Relaxed structures from a DFT study of an O vacancy near the interface of amorphous SiO2 on amorphous InGaZnO4 (model 2)

They can include metastable forms and reference structures, such as a clean host or a free molecule. Learned potentials proposed many of the starting structures, and made any amorphous part.

A periodic cell (Ga20In20O149Si35Zn20, charge +1, net moment 1 μB), relaxed in HSE06:
244
Lattice="11 0 0 0 11 0 0 0 26.7144" pbc="T T T"
O 6.948 1.377 0.03
In 8.379 5.634 0.048
O 3.554 9.098 0.038
In 0.04 9.037 0.104
Zn 9.02 1.134 0.194
O 7.255 3.861 0.495
Zn 10.713 3.503 0.635
O 6.828 6.868 0.75
Zn 5.891 0.099 0.917
O 6.806 9.421 0.914
O 9.765 10.548 0.977
Ga 2.582 10.542 1.14
Zn 2.72 7.59 1.186
O 9.813 7.853 1.35
O 9.483 2.374 1.724
O 4.025 6.309 1.707
O 4.263 0.013 1.811
Zn 2.328 2.598 1.791
O 1.52 9.166 1.804
O 0.963 4.084 2.045
O 9.077 5.308 2.05
O 1.649 0.865 2.179
Zn 10.751 6.527 2.341
In 8.531 9.232 2.264
Zn 10.557 0.764 2.443
In 7.911 3.426 2.594
In 5.785 6.687 2.593
O 1.535 6.848 2.933
O 3.54 3.396 2.976
In 2.906 5.316 3.216
O 6.604 2.028 3.375
O 7.504 7.654 3.463
Ga 4.572 10.293 3.511
O 8.94 10.829 3.525
O 6.775 5.089 3.644
Ga 1.652 8.599 3.644
Ga 8.518 5.982 3.802
O 3.539 8.794 3.754
O 6.367 10.205 3.794
In 0.106 3.659 3.878
Zn 4.813 2.432 4.039
O 0.152 1.672 4.229
Zn 1.904 0.837 4.288
Ga 7.374 0.679 4.404
O 9.151 4.06 4.377
O 4.467 6.309 4.431
O 10.109 6.681 4.395
O 3.859 0.661 4.517
O 0.913 10.023 4.612
O 1.559 4.691 5.101
Zn 6.889 8.697 5.136
Zn 10.08 0.129 5.152
Ga 5.747 5.182 5.335
Ga 3.72 7.758 5.478
O 8.603 1.36 5.643
O 4.568 3.702 5.598
O 1.783 7.81 5.553
O 5.029 9.052 5.993
In 0.251 6.385 6.125
O 8.315 9.592 6.109
Ga 2.778 3.663 6.15
O 6.631 6.762 6.156
O 6.143 1.011 6.286
O 2.339 1.86 6.283
In 8.989 3.269 6.39
O 7.037 4.261 6.425
In 4.298 0.108 6.543
Ga 1.087 9.521 6.467
O -0.001 0.021 6.919
O 9.533 5.355 7.093
O 3.937 6.734 7.062
Zn 7.825 0.418 7.285
Zn 6.128 2.735 7.304
Ga 7.721 5.828 7.346
O 2.686 9.921 7.274
Ga 0.87 1.548 7.412
O 10.838 3.062 7.378
Zn 5.538 7.785 7.517
O 10.862 8.374 7.463
Ga 9.04 8.869 7.59
O 2.792 4.165 7.903
O 8.026 2.318 8.13
O 1.03 6.146 8.196
Ga 2.929 5.994 8.378
O 8.195 7.435 8.37
O 4.363 0.665 8.621
Zn 10.89 4.58 8.596
O 8.355 10.157 8.788
Zn 3.285 2.575 8.921
O 5.36 3.116 9.038
O 1.598 1.535 9.106
O 7.136 5.311 9.092
O 5.394 8.792 9.077
In 3.511 9.748 9.187
Ga 0.62 7.868 9.257
O 2.526 7.803 9.588
Ga 8.564 2.762 9.804
O 4.095 5.798 9.844
Ga 5.593 4.709 9.937
Ga 8.657 6.241 9.851
Zn 9.82 10.621 10.008
O 9.455 4.448 10.133
O 0.479 9.628 10.072
O 9.899 1.559 10.215
O 10.274 7.138 10.269
In 7.018 9.021 10.286
In 5.223 1.386 10.434
Ga 0.63 2.054 10.551
O 3.665 2.701 10.912
O 1.002 3.844 10.928
O 7.31 2.223 11.084
O 3.444 10.63 11.069
Ga 3.618 7.125 11.16
O 7.817 7.193 11.214
O 6.074 10.679 11.315
O 8.703 9.792 11.521
Ga 2.69 3.949 11.737
O 5.842 4.817 11.771
In 1.528 10.181 11.776
Zn 10.545 4.741 11.926
O 5.224 7.896 11.887
O 0.851 1.157 12.129
O 2.914 5.741 12.281
In 9.58 7.999 12.279
O 2.652 8.333 12.327
In 7.663 0.49 12.358
Zn 6.808 3.426 12.663
In 4.38 9.694 12.711
In 6.603 6.481 12.802
O 10.706 6.364 12.88
Zn 1.362 7.173 13.21
O 6.187 1.799 13.441
O 0.231 9.104 13.351
O 2.485 3.528 13.527
O 10.225 3.466 13.604
O 7.96 4.758 13.559
O 2.326 10.587 13.822
O 8.841 0.712 13.926
In 0.869 2.161 13.914
O 8.082 7.629 13.887
O 5.431 10.484 14.249
In 3.342 5.221 14.306
O 5.154 6.355 14.464
Si 1.037 9.95 14.51
Si 9.053 4.084 14.564
Si 5.553 1.016 14.715
O 0.045 0.136 15.036
O 4.138 1.727 15.082
Si 9.414 0.014 15.216
O 2.092 6.636 15.201
O 8.186 3.028 15.441
Si 8.123 8.122 15.425
O 8.915 9.512 15.447
O 9.744 4.985 15.738
O 1.577 2.407 15.782
Si 5.226 7.311 15.796
O 1.364 9.057 15.813
O 6.57 8.153 15.917
O 3.963 8.329 15.853
O 6.482 1.164 16.053
Si 3.127 2.462 16.064
Si 2.422 7.909 16.146
O 3.682 4.088 16.19
Si 7.852 1.883 16.518
O 8.886 7.242 16.538
O 9.067 0.823 16.57
O 5.006 6.265 17.017
Si 9.237 5.765 17.053
Si 4.463 4.821 17.456
O 3.299 1.864 17.559
O 7.913 5.109 17.733
O 2.283 7.765 17.783
O 5.639 3.858 17.899
O 7.781 2.489 18.025
O 1.08 0.35 18.203
O 10.34 5.826 18.251
Si 7.148 3.897 18.475
Si 2.166 1.527 18.629
O 3.456 5.068 18.67
O 1.481 2.853 19.209
Si 2.719 8.23 19.23
O 10.185 9.364 19.219
Si 0.323 10.492 19.344
O 3.971 9.268 19.42
O 3.043 0.85 19.83
Si 10.061 5.677 19.869
O 1.699 9.524 19.929
O 7.087 4.072 20.074
Si 3.547 5.537 20.217
O 2.854 7.022 20.255
Si 3.199 10.371 20.341
O 10.815 0.611 20.383
O 0.126 4.651 20.525
Si 1.357 3.626 20.63
O 10.236 7.15 20.576
Si 9.663 8.642 20.65
O 5.05 5.585 20.775
O 2.664 4.489 21.031
O 8.069 8.763 20.962
Si 6.289 4.684 21.349
O 8.314 0.267 21.487
Si 9.923 0.222 21.702
O 1.267 2.51 21.776
O 10.329 9.616 21.802
O 3.471 10.369 21.885
Si 7.575 9.909 22.047
O 5.972 9.957 22.118
O 5.683 3.466 22.217
O 7.261 5.606 22.225
O 10.307 1.225 22.88
Si 4.708 10.583 22.926
O 5.046 1.124 23.203
Si 0.632 2.113 23.188
O 9.561 4.973 23.355
O 8.86 7.393 23.38
Si 8.229 5.9 23.501
Si 5.283 2.681 23.557
O 8.114 9.788 23.572
O 1.557 1.2 24.139
O 0.425 3.432 24.051
O 3.887 3.244 24.182
O 0.933 5.944 24.26
O 4.212 9.859 24.256
Si 10.753 4.837 24.423
Si 8.982 8.66 24.382
O 6.444 2.864 24.68
O 3.189 7.392 24.709
O 7.522 5.661 24.897
O 10.425 9.101 24.858
Si 2.065 6.382 25.337
Si 4.071 8.628 25.311
O 5.608 8.158 25.483
Si 1.248 1.286 25.737
Si 3.468 3.522 25.718
O 2.826 4.992 25.845
O 8.187 8.269 25.751
O 10.211 4.824 25.97
O 10.802 1.847 26.161
O 2.366 2.428 26.328
Si 6.367 2.859 26.311
O 1.561 10.83 26.327
Si 6.793 8.2 26.547
O 4.779 3.167 26.631
O 1.349 7.138 26.565

A periodic cell (Ga20In20O149Si35Zn20), relaxed in HSE06:
244
Lattice="11 0 0 0 11 0 0 0 26.7144" pbc="T T T"
In 8.326 5.639 0.023
O 6.94 1.356 0.084
In 0.019 9.035 0.101
O 3.556 9.088 0.103
Zn 8.997 1.124 0.201
O 7.225 3.842 0.479
Zn 10.689 3.497 0.624
O 6.731 6.835 0.732
Zn 5.874 0.057 0.917
O 6.834 9.407 0.915
O 9.753 10.547 0.993
Ga 2.558 10.548 1.105
Zn 2.712 7.593 1.221
O 9.819 7.865 1.386
O 9.476 2.377 1.739
Zn 2.319 2.597 1.73
O 3.998 6.281 1.716
O 4.242 0.025 1.807
O 1.498 9.183 1.808
O 0.955 4.087 2.032
O 9.036 5.314 2.039
O 1.638 0.872 2.153
Zn 10.743 6.503 2.324
In 8.531 9.23 2.283
Zn 10.553 0.76 2.43
In 7.89 3.422 2.58
In 5.759 6.667 2.6
O 1.519 6.842 2.941
O 3.508 3.368 2.965
In 2.881 5.292 3.213
O 6.597 2.027 3.392
O 7.484 7.641 3.459
Ga 4.561 10.282 3.492
O 8.928 10.825 3.542
O 6.761 5.074 3.644
Ga 1.642 8.595 3.637
O 3.535 8.778 3.742
Ga 8.506 5.973 3.794
O 6.356 10.199 3.785
In 0.092 3.641 3.855
Zn 4.796 2.421 4.018
O 0.156 1.658 4.223
Zn 1.908 0.831 4.261
Ga 7.359 0.675 4.423
O 9.146 4.049 4.37
O 4.455 6.287 4.428
O 10.096 6.669 4.394
O 3.855 0.644 4.513
O 0.919 10.017 4.612
Zn 10.086 0.121 5.146
O 1.552 4.669 5.094
Zn 6.883 8.688 5.127
Ga 5.741 5.16 5.333
Ga 3.717 7.739 5.469
O 1.785 7.798 5.549
O 8.613 1.349 5.649
O 4.56 3.684 5.583
O 5.028 9.03 5.988
Ga 2.775 3.648 6.149
In 0.251 6.364 6.114
O 6.634 6.734 6.147
O 8.307 9.572 6.113
O 6.16 0.978 6.269
O 2.348 1.842 6.283
In 9.006 3.252 6.387
O 7.042 4.233 6.415
In 4.304 0.085 6.533
Ga 1.093 9.504 6.463
O 0.001 -0.001 6.915
O 3.947 6.707 7.045
O 9.542 5.324 7.086
Zn 7.85 0.391 7.289
Zn 6.159 2.7 7.293
Ga 7.732 5.802 7.331
O 2.691 9.905 7.274
Ga 0.881 1.52 7.411
O 10.856 3.037 7.377
O 10.867 8.349 7.447
Zn 5.547 7.757 7.509
Ga 9.044 8.844 7.588
O 2.813 4.145 7.904
O 8.05 2.286 8.135
O 1.042 6.113 8.173
Ga 2.947 5.981 8.375
O 8.207 7.402 8.351
O 4.396 0.636 8.608
Zn 10.915 4.548 8.6
O 8.365 10.126 8.793
Zn 3.315 2.535 8.893
O 5.398 3.087 9.022
O 1.629 1.492 9.093
O 7.171 5.272 9.076
O 5.409 8.758 9.072
Ga 0.638 7.837 9.234
In 3.531 9.722 9.184
O 2.546 7.756 9.549
Ga 8.599 2.715 9.812
O 4.152 5.782 9.819
Ga 8.682 6.207 9.834
Ga 5.636 4.675 9.931
Zn 9.82 10.584 10.029
O 9.482 4.408 10.131
O 0.488 9.591 10.053
O 9.945 1.52 10.203
O 10.293 7.106 10.239
In 7.018 8.987 10.307
In 5.275 1.369 10.417
Ga 0.676 2.001 10.552
O 3.697 2.657 10.869
O 1.033 3.795 10.917
O 7.351 2.183 11.101
Ga 3.668 7.086 11.146
O 3.458 10.576 11.068
O 7.843 7.156 11.193
O 6.089 10.663 11.301
O 8.706 9.754 11.531
Ga 2.732 3.905 11.704
O 5.912 4.774 11.76
In 1.543 10.114 11.763
Zn 10.567 4.686 11.924
O 5.261 7.88 11.89
O 0.911 1.105 12.13
O 2.981 5.68 12.253
In 9.618 7.965 12.263
O 2.671 8.265 12.276
In 7.635 0.433 12.421
Zn 6.914 3.412 12.681
O 10.736 6.326 12.838
In 6.649 6.448 12.792
In 4.364 9.654 12.752
Zn 1.423 7.064 13.182
O 0.28 9.062 13.317
O 6.213 1.826 13.478
O 2.596 3.435 13.477
O 10.324 3.473 13.633
O 8.057 4.742 13.577
O 2.421 10.464 13.818
O 8.953 0.68 13.876
In 0.94 2.127 13.907
O 8.121 7.597 13.852
O 5.548 10.483 14.188
In 3.447 5.113 14.281
O 5.24 6.265 14.443
Si 1.113 9.848 14.505
Si 9.16 4.102 14.604
Si 5.611 0.996 14.742
O 0.148 0.064 15.014
O 2.134 6.52 15.06
O 4.173 1.602 15.184
Si 9.51 10.96 15.17
Si 8.129 8.106 15.387
O 8.972 9.467 15.382
O 8.308 3.017 15.459
O 1.643 2.453 15.749
O 3.972 8.228 15.732
O 9.845 5.019 15.776
Si 5.266 7.26 15.759
O 6.563 8.181 15.825
O 1.396 8.911 15.783
O 6.589 1.138 16.039
Si 3.176 2.435 16.118
Si 2.454 7.742 16.09
O 3.845 4.024 16.177
O 9.169 0.766 16.517
Si 7.971 1.84 16.503
O 8.795 7.205 16.53
O 5.101 6.231 16.995
Si 9.387 5.831 17.106
Si 4.654 4.752 17.444
O 3.247 1.929 17.634
O 2.393 7.381 17.647
O 5.929 3.881 17.801
O 8.261 5.034 17.943
O 7.949 2.394 18.017
O 10.55 6.203 18.165
O 0.808 0.783 18.423
Si 7.384 3.812 18.509
O 3.691 4.832 18.707
Si 2.153 1.677 18.781
Si 2.175 7.692 19.233
O 1.573 3.076 19.329
O 10.035 9.799 19.314
O 2.481 9.256 19.519
Si 10.89 0.166 19.613
Si 0.117 6.594 19.648
O 3.077 0.847 19.829
O 7.286 3.858 20.111
O 3.305 6.957 20.132
Si 3.803 5.437 20.212
O 9.844 1.185 20.329
O 0.385 5.176 20.437
O 10.07 7.511 20.524
Si 2.505 10.515 20.54
Si 1.396 3.928 20.687
O 5.304 5.433 20.736
Si 9.469 9.01 20.657
O 0.96 10.849 20.807
O 7.865 8.978 20.977
O 2.832 4.542 21.13
Si 6.478 4.515 21.349
Si 9.39 0.631 21.796
O 0.977 2.855 21.807
O 7.779 0.491 21.901
O 9.889 10.044 21.881
O 3.266 10.29 21.913
O 5.8 3.349 22.23
O 7.425 5.48 22.189
Si 7.331 9.94 22.213
O 5.739 9.79 22.272
O 10.004 1.577 22.943
Si 4.476 10.541 22.932
O 4.881 1.082 23.178
Si 0.452 2.265 23.199
O 9.658 4.95 23.395
O 8.887 7.362 23.386
Si 5.269 2.6 23.538
Si 8.305 5.847 23.486
O 7.897 9.673 23.716
O 1.347 1.192 24.033
O 3.907 3.271 24.15
O 0.512 3.479 24.25
O 0.958 6.007 24.292
O 4.006 9.917 24.336
Si 8.918 8.615 24.409
Si 10.804 4.889 24.506
O 6.413 2.736 24.692
O 7.539 5.576 24.849
O 3.234 7.372 24.777
O 10.339 9.134 24.882
Si 4.045 8.665 25.348
Si 2.092 6.383 25.382
O 5.614 8.279 25.467
Si 1.189 1.271 25.659
Si 3.453 3.499 25.68
O 8.195 8.104 25.799
O 2.815 4.967 25.867
O 10.224 4.904 26.039
O 10.768 1.826 26.186
O 2.347 2.384 26.248
Si 6.338 2.816 26.314
O 1.544 10.825 26.273
O 4.748 3.13 26.622
O 1.355 7.141 26.598
Si 6.775 8.185 26.552

A periodic cell (Ga40In40O299Si70Zn40, charge +2), relaxed in HSE06:
489
Lattice="11 11 0 -11 11 0 0 0 26.7144" pbc="T T T"
O -4.038 12.338 -0.001
In -2.712 16.643 0.017
In -2.507 5.7 0.131
In 0.029 8.995 0.062
In 0.003 20.022 0.073
O 3.523 9.023 0.156
Zn -1.962 12.107 0.164
Zn 9.016 12.128 0.246
O 6.971 12.417 0.197
O -3.795 14.836 0.457
Zn -0.237 3.455 0.646
O -3.694 3.911 0.575
Zn -0.326 14.506 0.607
O -4.164 6.849 0.733
O 6.723 6.872 0.745
Zn -5.133 11.07 0.849
O -4.229 9.388 0.87
O -1.238 10.501 0.935
O 6.836 9.441 0.958
O 9.767 10.535 1.006
Zn 5.911 11.113 1.027
Ga -8.43 10.501 1.083
Ga 2.551 10.522 1.138
Zn 2.702 18.555 1.145
O -1.252 7.766 1.244
Zn 2.678 7.552 1.26
O -1.181 18.848 1.372
O 3.989 6.25 1.73
O -1.537 13.347 1.693
O 4.024 17.294 1.696
O -1.464 2.378 1.785
Zn 2.373 2.538 1.781
O 1.44 9.169 1.813
O -6.746 10.982 1.77
O 4.235 11.006 1.825
Zn 2.298 13.597 1.761
O 1.523 20.133 1.78
O 0.927 15.081 2.021
O -1.982 16.3 2.017
O 1.029 4.043 2.05
O -1.86 5.298 2.121
O -9.342 11.823 2.148
In -2.495 9.203 2.203
O 1.632 11.858 2.166
In 8.546 9.215 2.295
Zn -0.252 17.489 2.316
Zn -0.417 0.726 2.446
Zn -0.262 6.562 2.365
Zn -0.443 11.744 2.416
In -3.064 3.415 2.632
In -5.205 6.663 2.573
In 5.747 6.659 2.609
In -3.105 14.417 2.551
O 1.534 17.822 2.913
O 1.516 6.84 2.959
O -7.44 14.348 2.982
O 3.492 14.367 2.994
In 2.872 5.256 3.216
In 2.913 16.307 3.211
O -3.489 7.648 3.44
O -4.385 13.009 3.351
O 6.608 13.021 3.396
O 7.485 7.629 3.463
Ga -6.418 10.276 3.471
Ga 4.552 10.269 3.513
O -2.039 10.787 3.483
O 8.931 10.819 3.547
O -4.246 16.066 3.646
Ga 1.667 19.575 3.614
O -4.202 5.084 3.652
Ga 1.633 8.599 3.658
O -7.445 8.776 3.739
O 3.522 8.767 3.742
In 0.1 3.617 3.843
Ga -2.471 5.986 3.839
O -4.622 10.19 3.768
O 6.35 10.199 3.793
Ga -2.497 16.96 3.782
In 0.102 14.646 3.868
Zn -6.163 13.402 4.049
Zn 4.804 13.417 4.025
O 0.185 1.64 4.23
O 0.138 12.658 4.214
Ga -3.59 11.655 4.341
Zn -9.072 11.797 4.26
Zn 1.904 11.849 4.285
O -1.82 4.062 4.415
O 4.439 6.276 4.448
O -0.905 6.733 4.436
Ga 7.365 11.665 4.431
O -1.859 15.042 4.353
O 4.487 17.292 4.416
O -0.895 17.644 4.369
O -7.126 11.633 4.497
O 3.858 11.642 4.527
O 0.923 10.022 4.633
O 0.926 20.996 4.589
O 1.555 4.659 5.095
Zn -4.092 8.694 5.12
Zn 6.876 8.675 5.123
Zn -0.918 11.1 5.138
Zn 10.092 11.124 5.145
O 1.561 15.685 5.085
Ga -5.26 16.158 5.334
Ga 5.765 16.176 5.335
Ga -7.26 7.747 5.461
Ga 3.708 7.724 5.484
O 1.803 18.787 5.532
O 1.782 7.8 5.57
O -2.402 12.337 5.612
O 8.623 12.362 5.648
O -6.429 14.674 5.602
O 4.59 14.689 5.589
O -5.949 9.037 5.985
O 5.015 9.027 5.981
Ga 2.779 3.625 6.134
In 0.262 6.373 6.141
O -4.334 6.756 6.144
O -2.659 9.582 6.097
O 8.301 9.573 6.09
Ga 2.79 14.662 6.126
In 0.255 17.366 6.097
O 6.615 6.749 6.159
O 2.329 12.865 6.245
O -4.867 12.004 6.301
O 6.167 11.984 6.272
O -8.639 12.82 6.283
In -1.973 3.263 6.412
O -3.934 4.26 6.424
In -2.025 14.255 6.366
O -3.97 15.248 6.429
Ga 1.106 20.496 6.439
Ga 1.099 9.521 6.488
In -6.701 11.093 6.535
In 4.32 11.072 6.537
O -10.987 10.993 6.906
O -0.004 11.014 6.917
O 3.969 17.708 7.037
O -1.43 5.346 7.116
O 3.933 6.729 7.093
O -1.481 16.356 7.093
Ga -3.248 5.827 7.34
O -8.3 9.893 7.261
O 2.696 9.915 7.297
Zn -3.179 11.406 7.262
Zn 7.857 11.415 7.277
Zn -4.874 13.716 7.318
Zn 6.155 13.724 7.267
O -0.165 14.068 7.339
Ga -3.291 16.82 7.342
Ga 0.888 1.517 7.406
O -0.13 3.044 7.404
Ga 0.865 12.554 7.376
O -0.135 19.339 7.409
Zn -5.443 7.773 7.505
Zn 5.533 7.783 7.522
O -0.107 8.375 7.502
Ga -1.93 8.872 7.584
Ga -1.946 19.846 7.551
O 2.803 4.12 7.891
O 2.824 15.156 7.881
O -2.976 13.306 8.111
O 8.054 13.31 8.136
O 1.071 6.149 8.237
O 1.041 17.119 8.159
Ga 2.951 5.928 8.386
O -2.77 7.435 8.363
Ga 2.949 16.987 8.357
O -2.82 18.448 8.375
Zn -0.057 4.563 8.627
O -6.631 11.643 8.633
O 4.397 11.654 8.607
Zn -0.118 15.571 8.579
O -2.622 10.156 8.78
O 8.398 10.156 8.751
Zn -7.691 13.529 8.907
Zn 3.324 13.551 8.865
O 1.632 12.525 9.05
O 5.416 14.105 9.008
O -3.839 5.323 9.086
O -5.592 8.75 9.086
O 5.411 8.811 9.074
O -9.383 12.498 9.098
O -5.614 14.085 9.071
O -3.873 16.313 9.088
In -7.473 9.721 9.182
In 3.52 9.767 9.212
Ga 0.637 18.837 9.205
Ga 0.648 7.874 9.298
O 2.546 18.758 9.535
O 2.554 7.839 9.679
Ga -2.4 2.761 9.806
Ga -2.327 6.25 9.85
Ga -2.432 13.729 9.79
O 4.123 16.775 9.827
Ga -2.324 17.209 9.838
O 4.062 5.739 9.888
Ga -5.397 15.69 9.95
Ga 5.624 15.695 9.915
Zn -1.144 10.621 10.011
Zn 9.867 10.62 9.961
O 0.514 20.613 9.974
O -1.531 4.454 10.14
O 0.51 9.616 10.139
O -1.062 12.554 10.105
O -1.544 15.419 10.129
O -1.07 1.555 10.225
In 7.103 8.998 10.202
O -0.714 18.13 10.224
O -0.702 7.122 10.295
In -3.95 9.056 10.255
In 5.285 12.388 10.399
Ga 0.669 2.054 10.538
In -5.797 12.358 10.474
Ga 0.653 13.056 10.48
O 3.705 13.675 10.837
O 1.025 3.865 10.866
O -7.353 13.692 10.907
O 1.026 14.838 10.89
O -7.549 10.574 11.077
O 3.487 10.657 11.106
O -3.629 13.183 11.121
O 7.342 13.207 11.085
Ga 3.633 18.093 11.14
Ga 3.598 7.148 11.186
O -3.171 7.22 11.21
O -3.165 18.169 11.192
O -4.927 10.656 11.308
O 6.139 10.663 11.281
O -2.273 9.815 11.513
O 8.742 9.777 11.472
Ga 2.714 4.006 11.688
In -9.487 10.12 11.717
Ga 2.727 14.915 11.664
O 5.243 7.838 11.85
In 1.569 10.223 11.848
O -5.111 15.779 11.781
O 5.893 15.798 11.754
Zn -0.398 4.802 11.888
O -5.81 7.871 11.95
Zn -0.46 15.626 11.964
O 0.909 1.124 12.093
O 0.814 12.17 12.053
In -1.39 18.958 12.239
O 2.875 5.798 12.294
In -1.405 8.028 12.279
In 7.735 11.469 12.338
O 2.959 16.677 12.259
O 2.592 19.255 12.258
In -3.379 11.447 12.408
O 2.717 8.44 12.466
In 4.57 9.677 12.616
Zn -4.114 14.403 12.687
Zn 6.85 14.415 12.66
In -4.387 6.484 12.773
In -6.706 9.645 12.792
O -0.307 17.296 12.839
In -4.375 17.444 12.781
O -0.264 6.402 12.905
Zn 1.415 17.961 13.113
O 0.182 20.121 13.224
Zn 1.38 7.25 13.272
O 0.207 9.146 13.393
O -4.862 12.815 13.428
O 2.686 14.383 13.435
O -0.727 3.432 13.505
O 2.48 3.561 13.468
O 6.232 12.8 13.469
O -2.982 4.741 13.571
O -2.937 15.647 13.625
O -0.634 14.375 13.658
O -8.653 10.46 13.793
O -2.929 18.596 13.829
In 0.925 2.13 13.854
O -2.921 7.626 13.905
O 8.921 11.74 13.902
In 1.091 13.045 13.911
O 2.032 10.932 13.958
O 5.562 10.446 14.21
O -2.564 11.218 14.18
In 3.315 5.216 14.321
O -5.642 10.526 14.273
In 3.483 16.055 14.266
O 5.159 6.311 14.445
Si 1.031 20.825 14.44
Si -1.86 4.033 14.497
O -5.748 6.226 14.476
Si 0.872 10.04 14.601
Si -1.822 14.975 14.621
Si 5.638 11.97 14.729
Si -5.526 12.064 14.712
O -10.891 11.039 15.023
O -6.97 12.757 15.035
O 2.12 17.415 15.019
O 2.102 6.668 15.236
Si 9.479 10.971 15.168
O -0.196 11.082 15.232
O 4.185 12.526 15.179
O 8.882 9.501 15.344
Si -2.879 19.096 15.364
O -2.684 3.039 15.479
Si -2.959 7.991 15.47
Si -1.784 10.779 15.461
O -2.604 13.82 15.454
O -7.117 8.239 15.601
O 1.504 2.492 15.732
O -1.038 4.886 15.672
Si -5.83 7.277 15.739
Si 5.214 7.308 15.748
O 3.996 8.384 15.729
O 1.283 19.806 15.66
O 1.384 9.098 15.805
O -1.977 9.206 15.797
O 1.738 13.554 15.776
O -1.209 15.911 15.815
O 6.578 8.11 15.886
O -4.514 8.164 15.894
Si 2.386 18.692 15.985
Si 2.475 7.979 16.118
O 6.574 12.176 16.065
O -4.665 12.329 16.076
Si 3.267 13.407 16.139
Si -7.953 13.466 16.073
O 3.628 4.087 16.226
O 4.084 14.925 16.19
O -2.089 18.224 16.444
O -2.457 6.852 16.537
O 9.153 11.768 16.535
Si 7.972 12.85 16.504
Si -3.22 12.844 16.576
O -2.226 11.586 16.784
Si -1.408 5.75 16.932
O -6.131 6.312 17.007
O 4.883 6.32 16.994
Si -1.711 16.797 17.067
Si 4.868 15.759 17.391
Si 4.405 4.86 17.47
O -7.83 12.794 17.526
O 2.327 18.375 17.549
O 3.281 12.831 17.649
O 6.428 15.389 17.581
O 2.423 7.906 17.763
O -3.015 16.161 17.795
O -0.192 6.163 17.942
O -5.356 14.975 17.889
O 7.979 13.44 18.032
O -3.26 13.551 18.036
O 1.009 11.39 18.169
O -0.604 17.041 18.217
O -2.131 4.979 18.4
O -10.189 11.536 18.389
Si -3.852 14.973 18.488
Si -3.447 3.862 18.595
Si 2.047 12.601 18.647
O 3.4 5.079 18.695
Si -8.893 12.507 18.69
O 4.115 15.435 18.754
O -0.845 9.313 19.105
O 1.315 13.941 19.149
Si 2.502 18.694 19.116
O 1.522 2.925 19.205
Si 2.777 8.349 19.234
Si 0.274 10.472 19.279
O -1.059 20.587 19.316
Si -0.834 5.716 19.382
O -8.042 9.206 19.405
O 3.955 9.44 19.546
Si -0.067 21.862 19.591
O -7.967 11.815 19.818
Si -0.207 17.365 19.752
O 3.655 17.789 19.762
O 1.121 18.274 19.813
O 1.648 9.558 19.898
O 2.837 11.962 19.929
O -3.759 3.904 20.146
O -3.942 15.16 20.081
Si 3.866 16.256 20.138
Si 3.434 5.58 20.233
O 2.859 7.115 20.229
O -0.136 4.599 20.251
O -1.232 6.998 20.25
O 10.001 11.985 20.325
Si 3.07 10.491 20.431
O -0.228 11.544 20.358
Si -1.501 8.594 20.476
Si -8.351 10.389 20.467
Si 1.226 14.787 20.55
O 0.067 15.914 20.453
O -1.303 18.276 20.54
Si 1.192 3.673 20.578
O -9.945 10.384 20.673
Si -1.681 19.848 20.668
O 4.912 5.531 20.836
O -3.066 8.775 20.839
O 2.62 15.549 20.843
O 2.369 4.683 21.029
O 7.722 8.949 21.002
O 5.169 16.241 21.049
Si -4.782 15.696 21.36
O -2.699 11.235 21.452
Si 6.455 15.407 21.496
O 1.009 2.589 21.734
O -0.755 9.466 21.662
Si -1.098 11.108 21.67
O 1.053 13.707 21.729
O 7.801 11.459 21.804
Si 9.424 11.486 21.768
O 9.85 9.882 21.86
O -7.605 10.269 21.862
Si -3.493 9.898 21.985
O 3.239 10.518 21.991
O -5.079 9.958 22.081
Si 7.267 9.96 22.22
O -5.332 14.431 22.195
O -3.854 16.656 22.233
O -3.59 5.383 22.303
O 5.665 9.851 22.298
O 5.936 14.119 22.298
O -0.985 1.435 22.925
Si -6.379 10.553 22.852
O -0.635 12.052 22.864
Si 4.453 10.56 23.085
O -6.051 12.101 23.149
Si 0.555 13.13 23.143
Si 0.46 2.127 23.179
O -2.137 7.34 23.335
O -1.514 16.057 23.337
O -1.307 4.942 23.395
O -2.254 18.459 23.366
O -2.894 9.733 23.483
O 4.936 12.03 23.498
Si -5.76 13.638 23.521
Si -2.861 16.956 23.483
Si -2.662 5.821 23.556
O 7.844 9.773 23.731
Si 5.364 13.568 23.692
O -9.645 12.096 24.046
O 0.525 3.408 24.137
O 1.59 12.319 24.089
O 0.179 14.369 24.057
O -6.782 9.838 24.231
O -7.141 14.236 24.154
O 4.015 14.325 24.212
O 0.908 16.861 24.245
O 1.011 5.928 24.291
Si -2.041 8.623 24.326
O 3.868 9.803 24.35
Si -0.346 15.835 24.412
Si -2.136 19.69 24.409
Si -0.149 4.815 24.492
O -4.594 13.803 24.646
O 3.129 18.384 24.656
O 3.283 7.264 24.848
O -0.597 9.059 24.817
O 6.519 13.798 24.804
O -3.568 16.674 24.873
O -0.691 20.168 24.85
O -3.339 5.613 24.967
Si -6.962 8.601 25.261
Si 2.031 17.361 25.305
Si 2.103 6.307 25.424
Si 4.023 8.598 25.412
O -5.445 8.07 25.461
O 5.616 8.346 25.492
Si 1.176 1.213 25.669
O -2.866 8.276 25.685
Si 1.302 12.312 25.701
Si -7.565 14.429 25.7
Si 3.527 14.563 25.738
O 8.183 8.184 25.815
O 2.833 16.009 25.847
O 2.79 4.886 25.933
O -0.7 4.823 26.031
O -0.869 15.84 25.966
O -0.238 1.808 26.165
O -0.144 12.83 26.185
O -9.495 10.766 26.282
O 1.623 10.845 26.269
O -8.658 13.307 26.251
O 2.423 13.445 26.31
Si -4.656 13.805 26.277
Si 6.408 13.89 26.427
Si -4.243 8.162 26.502
O 1.31 18.125 26.527
O 1.341 7.097 26.604
Si 6.772 8.233 26.585
O -6.253 14.05 26.608
O -7.469 9.071 26.71
O 4.816 14.229 26.695
